Relaxed structures: In(101) on Ta-ended TaN(0001) (tungsten carbide structure)

The metal film is strained to fit the substrate, and the learned potential PET-MAD placed it. DFT then relaxed the substrate's upper half and the film's two nearest planes, with the rest of the film rigid.

The strained film alone (28 In atoms), relaxed in r2SCAN+rVV10:
28
Lattice="-4.3947 -7.6119 0 8.7895 0 0 0 0 28.5362" pbc="T T F"
In 3.627 -5.607 15.204
In 7.402 -1.211 15.213
In 1.745 -0.184 15.224
In 0.466 -6.723 15.272
In -2.053 -4.525 15.317
In 1.092 -3.468 15.278
In 4.277 -2.381 15.263
In 4.223 -7.479 17.874
In -1.425 -6.385 17.881
In 1.728 -5.312 17.875
In 4.862 -4.217 17.911
In -0.795 -3.088 17.858
In 2.344 -2.017 17.862
In 5.453 -0.95 17.879
In 2.352 -7.244 20.449
In -3.299 -6.156 20.449
In -0.16 -5.069 20.449
In 2.979 -3.982 20.449
In 6.118 -2.894 20.449
In 0.468 -1.807 20.449
In 3.607 -0.719 20.449
In 0.651 -6.916 23.148
In 3.79 -5.829 23.148
In -1.86 -4.742 23.148
In 1.279 -3.654 23.148
In 4.418 -2.567 23.148
In 7.557 -1.479 23.148
In 1.907 -0.392 23.148

The substrate's slab alone (27 N and 27 Ta atoms), relaxed in r2SCAN+rVV10:
54
Lattice="-4.3947 -7.6119 0 8.7895 0 0 0 0 28.5362" pbc="T T F"
N -2.929 -6.766 5.5
N 0.001 -6.766 5.5
N 2.931 -6.766 5.5
N -1.464 -4.228 5.5
N 1.466 -4.228 5.5
N 4.396 -4.228 5.5
N 0.001 -1.691 5.5
N 2.931 -1.691 5.5
N 5.861 -1.691 5.5
Ta -2.93 -5.075 6.539
Ta 0 -5.075 6.539
Ta 2.93 -5.075 6.539
Ta -1.465 -2.537 6.539
Ta 1.465 -2.537 6.539
Ta 4.395 -2.537 6.539
Ta 0 0 6.539
Ta 2.93 0 6.539
Ta 5.86 0 6.539
N -2.93 -6.766 8.089
N 0 -6.766 8.089
N 2.93 -6.766 8.089
N -1.465 -4.229 8.089
N 1.465 -4.229 8.089
N 4.395 -4.229 8.089
N 0 -1.692 8.089
N 2.93 -1.692 8.089
N 5.86 -1.692 8.089
Ta -2.93 -5.075 9.496
Ta 0 -5.075 9.496
Ta 2.93 -5.075 9.496
Ta -1.465 -2.538 9.496
Ta 1.465 -2.538 9.496
Ta 4.395 -2.538 9.496
Ta 0 0 9.496
Ta 2.93 0 9.496
Ta 5.86 0 9.496
N -2.93 -6.766 10.913
N 0 -6.766 10.913
N 2.93 -6.766 10.913
N -1.465 -4.229 10.913
N 1.465 -4.229 10.913
N 4.395 -4.229 10.913
N 0 -1.692 10.913
N 2.93 -1.692 10.913
N 5.86 -1.692 10.913
Ta -0.003 -5.077 12.368
Ta 2.927 -5.077 12.368
Ta 5.857 -5.077 12.368
Ta 1.462 -2.54 12.368
Ta 4.392 -2.54 12.368
Ta 7.321 -2.54 12.368
Ta 2.927 -0.003 12.368
Ta 5.857 -0.003 12.368
Ta 8.786 -0.003 12.368

The strained film alone (28 In atoms), relaxed in r2SCAN+rVV10:
28
Lattice="-4.3947 -7.6119 0 8.7895 0 0 0 0 28.5362" pbc="T T F"
In -3.737 -7.346 14.832
In -0.598 -6.259 14.832
In 2.541 -5.172 14.832
In 5.68 -4.084 14.832
In 0.03 -2.997 14.832
In 3.169 -1.909 14.832
In 6.308 -0.822 14.832
In 3.239 -6.939 17.469
In -2.411 -5.851 17.469
In 0.728 -4.764 17.469
In 3.867 -3.676 17.469
In 7.006 -2.589 17.469
In 1.356 -1.501 17.469
In 4.495 -0.414 17.469
In 1.515 -6.676 20.041
In 4.654 -5.589 20.041
In -0.997 -4.501 20.041
In 2.143 -3.414 20.041
In 5.282 -2.326 20.041
In -0.369 -1.239 20.041
In 2.77 -0.152 20.041
In -3.325 -7.436 22.74
In -0.186 -6.349 22.74
In 2.953 -5.261 22.74
In 6.092 -4.174 22.74
In 0.442 -3.087 22.74
In 3.581 -1.999 22.74
In 6.72 -0.912 22.74
